Relaxed structures: P6422 TaSi2(0001) on I4mm BaSrTi2O6(110) [perovskite (100)]

5 cells of TaSi2(0001) on 3 of BaSrTi2O6(110), with [1-100] along [001]; the film is strained by −0.7% and −4.0% in the plane and +1.1% along its normal. The learned potential PET-MAD placed the film on the substrate, for up to three pairs of terminations. DFT then relaxed up to 6 Å on each side of the interface, with the rest of the substrate held and the rest of the film rigid, and the same atoms of each slab alone.

The interface (15 Ba, 90 O, 60 Si, 15 Sr, 30 Ta and 30 Ti atoms), relaxed in r2SCAN+rVV10:
240
Lattice="-5.6204 5.5914 0 -5.5338 -11.1829 0 0 0 44.8" pbc="T T F"
Ba -8.357 -8.367 6.858
O -5.585 -8.316 6.869
O -8.435 -5.558 6.869
O -2.843 -5.558 6.869
Ba -8.386 -2.775 6.858
Ba -2.795 -2.775 6.858
O -5.614 -2.724 6.869
O -2.872 0.034 6.869
O -5.643 2.867 6.869
Sr -5.533 -11.175 7.143
Sr -5.562 -5.583 7.143
Sr -5.591 0.008 7.143
Ti -5.547 -8.378 8.765
O -4.198 -6.952 8.809
O -7.009 -6.947 8.791
Ti -8.361 -5.585 8.766
Ti -2.769 -5.585 8.766
O -7.008 -4.158 8.777
O -9.808 -4.141 8.793
O -4.216 -4.141 8.793
Ti -5.576 -2.787 8.765
O -7.037 -1.356 8.791
O -4.227 -1.361 8.809
O -1.446 -1.356 8.791
Ti -2.798 0.006 8.766
O -7.037 1.434 8.777
O -1.445 1.434 8.777
O -4.245 1.451 8.793
Ti -5.605 2.805 8.765
O -4.256 4.23 8.809
Ba -5.554 -11.159 10.823
Sr -8.348 -8.376 10.819
O -5.612 -8.344 10.796
Ba -5.583 -5.568 10.823
O -8.402 -5.532 10.796
O -2.81 -5.532 10.796
Sr -8.376 -2.784 10.819
O -5.641 -2.753 10.796
Sr -2.785 -2.784 10.819
Ba -5.611 0.024 10.823
O -2.839 0.059 10.796
O -5.669 2.838 10.796
O -7.02 -4.141 12.747
O -7.049 1.45 12.747
O -1.458 1.45 12.747
Ti -5.547 -8.388 12.752
O -7.013 -6.93 12.752
O -4.21 -6.937 12.757
Ti -8.357 -5.593 12.752
O -9.823 -4.134 12.752
O -4.231 -4.134 12.752
Ti -5.576 -2.797 12.752
O -7.042 -1.339 12.752
O -4.239 -1.346 12.757
O -1.45 -1.339 12.752
Ti -8.386 -0.001 12.752
Ti -2.795 -0.001 12.752
O -4.26 1.457 12.752
Ti -5.605 2.795 12.752
O -4.268 4.246 12.757
O -5.597 -8.331 14.724
Sr -5.57 -5.584 14.724
O -8.415 -5.543 14.724
O -2.823 -5.543 14.724
Ba -8.397 -2.772 14.724
Ba -2.805 -2.772 14.724
O -5.626 -2.74 14.724
Sr -5.599 0.007 14.724
O -2.852 0.049 14.724
Sr -0.007 0.007 14.724
Ba -2.834 2.819 14.724
O -5.655 2.852 14.724
Ti -5.547 -8.388 16.696
O -7.013 -6.93 16.696
O -4.21 -6.937 16.691
Ti -8.357 -5.593 16.696
O -9.823 -4.134 16.696
O -7.02 -4.141 16.701
O -4.231 -4.134 16.696
Ti -5.576 -2.797 16.696
O -7.042 -1.339 16.696
O -4.239 -1.346 16.691
O -1.45 -1.339 16.696
Ti -8.386 -0.001 16.696
Ti -2.795 -0.001 16.696
O -7.049 1.45 16.701
O -4.26 1.457 16.696
O -1.458 1.45 16.701
Ti -5.605 2.795 16.696
O -4.268 4.246 16.691
O -5.605 -8.338 18.668
Ba -5.586 -5.568 18.668
O -8.408 -5.536 18.668
O -2.816 -5.536 18.668
Sr -8.38 -2.789 18.668
Sr -2.788 -2.789 18.668
O -5.633 -2.747 18.668
Ba -5.615 0.024 18.668
Ba -0.024 0.024 18.668
O -2.845 0.056 18.668
O -5.662 2.845 18.668
Sr -2.817 2.803 18.668
Ti -5.544 -8.38 20.615
O -4.188 -6.956 20.57
O -7.019 -6.937 20.584
Ti -8.358 -5.59 20.61
Ti -2.777 -5.59 20.614
O -7.04 -4.117 20.565
O -4.223 -4.125 20.584
Ti -5.586 -2.797 20.612
O -1.464 -1.357 20.622
O -4.239 1.472 20.623
O -6.957 -9.73 20.661
O -9.792 -6.895 20.683
O -9.828 -4.137 20.704
O -7.038 -1.328 20.706
O -4.275 -1.349 20.676
Ti -2.811 0.015 20.666
O -7.053 1.418 20.667
Ti -5.624 2.808 20.681
Sr -5.595 -5.558 22.48
O -5.558 -8.085 22.623
O -3.082 -5.579 22.631
O -8.117 -5.511 22.637
O -5.653 -3.017 22.631
Ba -8.404 -2.762 22.602
Ba -2.818 -2.742 22.563
Sr -0.12 -0.05 22.598
O -2.837 0.046 22.583
Sr -5.534 0.116 22.6
O -5.65 2.84 22.58
Ba -2.842 2.814 22.562
O -9.735 -6.995 24.297
O -9.865 -4.239 24.283
O -6.956 -1.269 24.283
O -7.082 1.483 24.302
O -7.011 -9.686 24.363
O -4.187 -1.414 24.362
Ti -5.656 -8.499 24.495
Ti -8.575 -5.656 24.481
Ti -5.546 -2.6 24.498
Ti -8.246 0.147 24.479
Ti -2.834 0.042 24.72
Ti -5.644 2.839 24.749
O -6.988 -6.952 24.819
O -4.207 -4.146 24.82
O -1.179 -1.113 24.769
O -4.484 1.199 24.769
O -4.067 -7.128 25.34
O -7.128 -3.964 25.343
Si -4.67 -6.419 26.819
Si -6.524 -4.673 26.821
Ta -0.71 -0.618 26.801
Ta -4.95 0.709 26.802
Ta -7.23 -7.205 26.892
Ta -3.963 -3.888 26.893
Si -5.436 -9.205 27.023
Ta -8.407 -2.749 26.964
Si -5.756 -1.886 27.025
Si -3.266 -1.271 27.023
Si -2.394 1.362 27.022
Si -7.021 2.404 26.994
Si -4.258 3.278 26.993
Si -9.232 -5.369 27.057
Si -7.582 -0.132 27.058
Ta -5.018 -7.777 29.133
Ta -6.175 -3.314 29.134
Si -0.912 -1.845 29.136
Si -4.747 1.937 29.136
Si -5.819 -10.403 29.179
Si -7.574 -8.55 29.178
Ta -9.501 -6.675 29.244
Si -6.927 -5.897 29.165
Si -4.266 -5.194 29.166
Si -8.719 -4.099 29.15
Si -3.619 -2.541 29.178
Si -8.093 -1.4 29.151
Si -5.374 -0.687 29.18
Ta -2.83 0.046 29.241
Ta -7.313 1.176 29.245
Si -6.341 -8.205 31.384
Si -3.711 -7.366 31.376
Si -8.166 -6.233 31.398
Ta -5.597 -5.545 31.38
Si -3.027 -4.857 31.399
Ta -10.069 -4.424 31.372
Si -7.482 -3.725 31.376
Si -4.851 -2.885 31.384
Ta -2.259 -2.192 31.382
Ta -6.745 -1.075 31.372
Si -4.16 -0.388 31.408
Si -1.499 0.481 31.407
Si -5.976 1.599 31.403
Ta -3.4 2.286 31.382
Si -5.303 4.085 31.403
Si -5.441 -9.116 33.601
Ta -7.265 -7.223 33.61
Si -4.611 -6.447 33.598
Si -9.09 -5.329 33.598
Si -6.582 -4.642 33.601
Ta -3.927 -3.868 33.61
Ta -8.406 -2.75 33.61
Si -5.752 -1.974 33.598
Si -3.245 -1.288 33.601
Ta -0.59 -0.513 33.61
Si -7.724 -0.169 33.601
Ta -5.069 0.605 33.61
Si -2.415 1.381 33.598
Si -6.894 2.499 33.598
Si -4.386 3.186 33.601
Si -5.801 -10.348 35.785
Si -7.591 -8.569 35.782
Ta -5.028 -7.781 35.786
Ta -9.507 -6.663 35.786
Si -6.943 -5.875 35.785
Si -4.253 -5.214 35.782
Si -8.732 -4.095 35.782
Ta -6.169 -3.308 35.786
Si -3.605 -2.52 35.785
Si -8.084 -1.402 35.785
Si -5.395 -0.74 35.782
Ta -2.831 0.047 35.786
Ta -7.31 1.165 35.786
Si -4.746 1.953 35.785
Si -6.536 3.733 35.782
Ta -5.595 -5.543 37.907
Ta -10.074 -4.425 37.907
Ta -2.258 -2.188 37.907
Ta -6.737 -1.07 37.907
Ta -3.399 2.285 37.907
Si -6.386 -8.147 38.013
Si -3.672 -7.412 38.011
Si -8.151 -6.294 38.011
Si -3.048 -4.792 38.013
Si -7.527 -3.674 38.013
Si -4.813 -2.939 38.011
Si -4.189 -0.319 38.013
Si -1.476 0.416 38.011
Si -5.955 1.534 38.011
Si -5.331 4.154 38.013

The strained slab of P6422 TaSi2(0001) alone (60 Si and 30 Ta atoms), relaxed in r2SCAN+rVV10:
90
Lattice="-5.6204 5.5914 0 -5.5338 -11.1829 0 0 0 25.6" pbc="T T F"
Si -5.323 -9.099 7.192
Si -4.729 -6.453 7.192
Si -9.204 -5.336 7.191
Si -6.467 -4.624 7.191
Si -5.873 -1.98 7.191
Si -3.123 -1.267 7.19
Si -7.604 -0.146 7.189
Si -2.532 1.371 7.189
Si -7.015 2.487 7.188
Si -4.265 3.204 7.192
Ta -7.264 -7.218 7.367
Ta -3.931 -3.861 7.367
Ta -8.408 -2.742 7.367
Ta -0.587 -0.509 7.366
Ta -5.068 0.611 7.367
Si -5.807 -10.335 9.468
Si -7.579 -8.572 9.469
Ta -5.024 -7.776 9.492
Ta -9.503 -6.658 9.492
Si -6.949 -5.861 9.469
Si -4.242 -5.216 9.469
Si -8.72 -4.098 9.469
Ta -6.166 -3.302 9.492
Si -3.611 -2.506 9.468
Si -8.09 -1.388 9.468
Si -5.383 -0.743 9.469
Ta -2.828 0.052 9.492
Ta -7.307 1.171 9.492
Si -4.752 1.966 9.469
Si -6.524 3.729 9.468
Si -6.354 -8.19 11.687
Si -3.696 -7.36 11.686
Si -8.175 -6.242 11.687
Ta -5.596 -5.538 11.681
Si -3.016 -4.835 11.687
Ta -10.075 -4.42 11.681
Si -7.495 -3.717 11.687
Si -4.837 -2.887 11.686
Ta -2.258 -2.183 11.681
Ta -6.737 -1.065 11.681
Si -4.157 -0.362 11.687
Si -1.499 0.468 11.687
Si -5.978 1.586 11.687
Ta -3.399 2.29 11.681
Si -5.299 4.111 11.687
Si -5.441 -9.109 13.903
Ta -7.264 -7.217 13.912
Si -4.61 -6.441 13.9
Si -9.089 -5.323 13.9
Si -6.582 -4.636 13.903
Ta -3.927 -3.862 13.912
Ta -8.406 -2.743 13.912
Si -5.752 -1.968 13.9
Si -3.244 -1.281 13.903
Ta -0.589 -0.507 13.912
Si -7.723 -0.163 13.903
Ta -5.068 0.611 13.912
Si -2.414 1.387 13.9
Si -6.893 2.505 13.9
Si -4.386 3.192 13.903
Si -5.801 -10.341 16.087
Si -7.59 -8.562 16.084
Ta -5.027 -7.774 16.088
Ta -9.506 -6.656 16.088
Si -6.942 -5.868 16.087
Si -4.253 -5.207 16.084
Si -8.732 -4.089 16.084
Ta -6.168 -3.301 16.088
Si -3.604 -2.513 16.087
Si -8.083 -1.395 16.087
Si -5.394 -0.734 16.084
Ta -2.831 0.054 16.088
Ta -7.31 1.172 16.088
Si -4.746 1.96 16.087
Si -6.536 3.739 16.084
Ta -5.595 -5.537 18.209
Ta -10.074 -4.418 18.209
Ta -2.257 -2.182 18.209
Ta -6.736 -1.063 18.209
Ta -3.398 2.291 18.209
Si -6.385 -8.14 18.314
Si -3.671 -7.405 18.313
Si -8.15 -6.287 18.313
Si -3.047 -4.785 18.314
Si -7.526 -3.667 18.314
Si -4.813 -2.932 18.313
Si -4.189 -0.312 18.314
Si -1.475 0.423 18.313
Si -5.954 1.541 18.313
Si -5.33 4.161 18.314

The interface (15 Ba, 90 O, 60 Si, 15 Sr, 30 Ta and 30 Ti atoms), relaxed in r2SCAN+rVV10:
240
Lattice="-5.6204 5.5914 0 -5.5338 -11.1829 0 0 0 46.08" pbc="T T F"
O -4.268 -6.975 7.14
O -7.103 -4.157 7.145
O -4.297 -1.383 7.14
O -7.131 1.434 7.145
O -1.54 1.434 7.145
O -4.326 4.208 7.14
O -7.096 -6.94 7.157
O -9.871 -4.115 7.152
O -4.28 -4.116 7.152
O -7.125 -1.349 7.157
O -1.533 -1.349 7.157
O -4.309 1.476 7.152
Ti -5.477 -8.357 7.256
Ti -8.295 -5.561 7.258
Ti -5.505 -2.766 7.256
Ti -8.323 0.03 7.258
Ti -2.732 0.03 7.258
Ti -5.534 2.826 7.256
Sr -8.325 -8.354 8.979
Sr -8.354 -2.763 8.979
Sr -2.762 -2.763 8.979
Ba -5.541 -11.15 9.059
O -5.625 -8.346 9.115
Ba -5.57 -5.558 9.059
O -8.423 -5.55 9.116
O -2.831 -5.55 9.116
O -5.653 -2.755 9.115
Ba -5.599 0.033 9.059
O -2.86 0.042 9.116
O -5.682 2.837 9.115
Ti -5.5 -8.37 11.109
O -7.037 -6.927 11.088
O -4.242 -6.95 11.098
Ti -8.309 -5.572 11.109
O -7.051 -4.156 11.082
O -9.859 -4.144 11.1
O -4.267 -4.144 11.1
Ti -5.529 -2.779 11.109
O -4.271 -1.358 11.098
O -7.066 -1.336 11.088
O -1.474 -1.336 11.088
Ti -8.337 0.019 11.109
Ti -2.746 0.019 11.109
O -7.079 1.436 11.082
O -4.296 1.448 11.1
O -1.488 1.436 11.082
Ti -5.557 2.813 11.109
O -4.3 4.233 11.098
O -5.597 -8.331 13.054
Sr -5.57 -5.584 13.054
O -8.415 -5.543 13.054
O -2.823 -5.543 13.054
Ba -8.397 -2.772 13.054
Ba -2.805 -2.772 13.054
O -5.626 -2.74 13.054
Sr -5.599 0.007 13.054
O -2.852 0.049 13.054
Sr -0.007 0.007 13.054
Ba -2.834 2.819 13.054
O -5.655 2.852 13.054
Ti -5.547 -8.388 15.026
O -7.013 -6.93 15.026
O -4.21 -6.937 15.021
Ti -8.357 -5.593 15.026
O -9.823 -4.134 15.026
O -7.02 -4.141 15.031
O -4.231 -4.134 15.026
Ti -5.576 -2.797 15.026
O -7.042 -1.339 15.026
O -4.239 -1.346 15.021
O -1.45 -1.339 15.026
Ti -8.386 -0.001 15.026
Ti -2.795 -0.001 15.026
O -7.049 1.45 15.031
O -4.26 1.457 15.026
O -1.458 1.45 15.031
Ti -5.605 2.795 15.026
O -4.268 4.246 15.021
O -5.605 -8.338 16.998
Ba -5.586 -5.568 16.998
O -8.408 -5.536 16.998
O -2.816 -5.536 16.998
Sr -8.38 -2.789 16.998
Sr -2.788 -2.789 16.998
O -5.633 -2.747 16.998
Ba -5.615 0.024 16.998
Ba -0.024 0.024 16.998
O -2.845 0.056 16.998
O -5.662 2.845 16.998
Sr -2.817 2.803 16.998
Ti -5.547 -8.388 18.97
O -7.013 -6.93 18.97
O -4.21 -6.937 18.975
Ti -8.357 -5.593 18.97
O -9.823 -4.134 18.97
O -7.02 -4.141 18.965
O -4.231 -4.134 18.97
Ti -5.576 -2.797 18.97
O -7.042 -1.339 18.97
O -4.239 -1.346 18.975
O -1.45 -1.339 18.97
Ti -8.386 -0.001 18.97
Ti -2.795 -0.001 18.97
O -7.049 1.45 18.965
O -4.26 1.457 18.97
O -1.458 1.45 18.965
Ti -5.605 2.795 18.97
O -4.268 4.246 18.975
Ba -8.373 -8.357 20.941
O -5.606 -8.356 20.936
Sr -5.502 -5.651 20.912
O -2.816 -5.546 20.915
Ba -2.782 -2.799 20.935
Ba -8.432 -2.732 20.936
Sr -0.021 0.017 20.917
Sr -5.698 0.102 20.912
O -5.638 2.865 20.937
O -8.351 -5.524 20.988
O -5.619 -2.748 21.026
O -2.9 0.02 20.987
Ti -8.397 -5.558 22.797
Ti -5.612 -2.76 22.845
Ti -2.826 0.037 22.795
O -4.2 -6.939 22.866
O -7.023 1.417 22.86
Ti -5.567 -8.333 23.023
O -9.745 -6.923 22.975
O -7.014 -6.902 23.025
Ti -2.797 -5.558 22.993
O -9.748 -4.188 22.989
O -4.253 -4.119 23.006
O -6.982 -1.392 23.008
O -1.49 -1.323 22.985
O -4.217 1.397 23.031
O -1.487 1.41 22.973
Ti -5.649 2.805 23.024
O -7.025 -4.126 23.194
O -4.213 -1.38 23.191
Sr -8.37 -8.346 24.829
O -5.478 -8.309 24.822
O -2.807 -5.548 24.798
Sr -2.808 -2.877 24.808
Sr -8.421 -2.639 24.813
O -5.773 2.799 24.822
Ba -0.038 0.035 24.895
Ba -5.587 -5.576 24.98
Ba -5.639 0.063 24.985
O -5.614 -2.754 25.635
O -8.684 -5.984 25.735
O -2.538 0.48 25.74
Ta -5.612 -2.752 27.544
Ta -8.846 -6.082 27.628
Ta -2.373 0.581 27.631
Si -3.66 -4.635 27.884
Si -7.561 -0.866 27.882
Si -5.24 -9.857 27.999
Si -6.993 -7.991 27.952
Si -8.211 -3.478 27.962
Si -3.012 -2.025 27.959
Si -4.227 2.491 27.95
Si -5.98 4.357 28.002
Si -6.284 -5.349 28.059
Si -4.937 -0.153 28.06
Ta -4.471 -7.253 28.167
Ta -6.748 1.753 28.164
Si -9.262 -7.414 30.139
Si -8.612 -4.805 30.14
Si -2.607 -0.697 30.139
Si -1.957 1.914 30.139
Si -4.786 -8.605 30.217
Ta -6.704 -6.685 30.228
Si -4.145 -5.842 30.188
Si -5.932 -4.041 30.157
Ta -3.364 -3.308 30.21
Ta -7.856 -2.193 30.21
Si -5.287 -1.46 30.158
Si -7.074 0.341 30.188
Ta -4.515 1.184 30.227
Si -6.433 3.104 30.216
Ta -5.566 -11.137 30.259
Ta -6.144 -8.905 32.401
Si -8.035 -7.092 32.412
Si -5.38 -6.237 32.41
Ta -2.8 -5.545 32.399
Si -9.852 -5.12 32.416
Ta -7.276 -4.429 32.392
Si -4.696 -3.73 32.415
Si -2.048 -2.882 32.405
Si -9.171 -2.618 32.406
Si -6.523 -1.771 32.415
Ta -3.944 -1.072 32.392
Si -1.367 -0.381 32.416
Si -5.838 0.736 32.41
Si -3.185 1.591 32.411
Ta -5.076 3.405 32.401
Si -5.151 -9.803 34.619
Si -7.123 -7.998 34.623
Ta -4.468 -7.224 34.632
Ta -8.947 -6.106 34.632
Si -6.293 -5.33 34.619
Si -3.785 -4.643 34.623
Si -8.264 -3.525 34.623
Ta -5.609 -2.751 34.632
Si -2.955 -1.975 34.619
Si -7.434 -0.857 34.619
Si -4.927 -0.17 34.623
Ta -2.272 0.604 34.632
Ta -6.751 1.722 34.632
Si -4.096 2.498 34.619
Si -6.068 4.303 34.623
Ta -5.568 -11.137 36.807
Si -7.483 -9.231 36.806
Si -4.794 -8.569 36.803
Si -9.273 -7.451 36.803
Ta -6.71 -6.664 36.807
Si -4.146 -5.876 36.806
Si -8.625 -4.757 36.806
Si -5.935 -4.096 36.803
Ta -3.372 -3.309 36.807
Ta -7.851 -2.191 36.807
Si -5.287 -1.403 36.806
Si -2.598 -0.741 36.803
Si -7.077 0.377 36.803
Ta -4.513 1.164 36.807
Si -6.428 3.071 36.806
Ta -6.136 -8.899 38.928
Ta -2.798 -5.544 38.928
Ta -7.277 -4.426 38.928
Ta -3.939 -1.071 38.928
Ta -5.081 3.402 38.928
Si -8.068 -7.03 39.034
Si -5.354 -6.295 39.033
Si -9.833 -5.176 39.033
Si -4.73 -3.675 39.034
Si -2.016 -2.94 39.033
Si -9.209 -2.556 39.034
Si -6.495 -1.822 39.033
Si -1.392 -0.32 39.034
Si -5.871 0.799 39.034
Si -3.158 1.533 39.033
